Relaxed structures: Si0.0625Ge0.9375/Ge0.875Sn0.125 on Ge(001)

Each layer is strained to the substrate's lattice, and an alloy is one quasirandom cell.

A superlattice of the two layers (Ge88Si3Sn5), relaxed in r2SCAN:
96
Lattice="7.9903 0 0 0 7.9903 0 0 0 34.4468" pbc="T T T"
Ge 7.985 3.993 0.645
Ge 0.02 0.005 0.681
Ge 4.002 4.09 0.718
Ge 3.974 7.899 0.758
Ge 1.981 4.014 2.091
Ge 6.011 4.019 2.104
Si 1.981 7.973 2.098
Ge 6.011 7.969 2.113
Ge 2.001 1.971 3.469
Ge 5.99 2 3.498
Ge 1.967 6.02 3.51
Ge 6.023 5.992 3.547
Ge 0.007 1.994 4.907
Ge 3.99 1.994 4.91
Ge 3.988 5.996 4.911
Ge 0.008 5.996 4.975
Ge 3.995 0 6.334
Ge 3.991 3.995 6.329
Ge 0.003 0.019 6.36
Ge 0.007 3.975 6.354
Ge 2.008 0.01 7.764
Ge 5.986 0.009 7.762
Ge 2.007 3.984 7.763
Ge 5.986 3.984 7.762
Ge 2.031 1.998 9.194
Ge 5.963 1.992 9.202
Ge 2 5.991 9.163
Ge 5.994 5.996 9.17
Ge 0.008 1.993 10.586
Si 3.991 1.993 10.584
Ge 0.007 5.995 10.586
Ge 3.992 5.995 10.584
Ge 0.031 0.001 12.015
Ge 3.966 0.031 11.983
Ge 0.004 3.992 11.996
Ge 3.995 3.962 11.965
Si 2.009 0.006 13.395
Ge 5.984 0.008 13.384
Ge 2.01 3.984 13.401
Ge 5.985 3.982 13.395
Ge 2 1.964 14.804
Ge 5.995 1.988 14.819
Ge 2.018 6.022 14.776
Ge 5.975 5.997 14.783
Ge 0.002 1.984 16.235
Ge 3.998 1.984 16.234
Ge 4.001 6.001 16.228
Ge 7.987 6.001 16.163
Ge 4.005 3.994 17.636
Ge 7.981 4.027 17.596
Ge 7.986 7.952 17.63
Ge 4.004 7.986 17.668
Ge 1.98 4.024 19.003
Ge 6.011 4.009 19.063
Ge 1.983 7.958 19.058
Ge 6.012 7.969 19.084
Ge 1.91 2.023 20.371
Ge 6.084 1.998 20.465
Ge 2.01 5.96 20.497
Ge 5.985 5.984 20.538
Ge 0.05 2.019 21.92
Sn 3.95 2.014 21.927
Ge 0.023 5.968 21.921
Ge 3.975 5.96 21.979
Ge 0.102 7.98 23.297
Ge 0.026 4.005 23.391
Ge 3.871 7.912 23.419
Ge 3.978 4.053 23.511
Sn 6.019 0.052 24.818
Ge 6.033 3.967 24.835
Ge 1.965 4.026 24.915
Ge 1.948 7.951 24.901
Ge 1.915 1.994 26.286
Ge 6.089 2.095 26.361
Ge 1.973 5.989 26.409
Sn 5.99 5.921 26.499
Ge 0.027 2.023 27.846
Sn 3.981 2.017 27.852
Ge 0.103 5.979 27.948
Ge 3.872 5.975 27.968
Ge 0.023 0.009 29.297
Ge 0.045 3.996 29.34
Ge 3.95 4.055 29.45
Ge 3.972 7.931 29.407
Ge 6.028 7.959 30.75
Ge 1.961 4.003 30.849
Ge 6.026 4.03 30.77
Ge 1.961 7.989 30.797
Ge 6.076 1.99 32.132
Ge 1.912 1.988 32.199
Ge 6.019 6.005 32.246
Ge 1.971 6.008 32.259
Sn 4.01 1.988 33.681
Ge 7.975 1.988 33.666
Ge 3.995 6.008 33.667
Ge 7.989 6.005 33.699
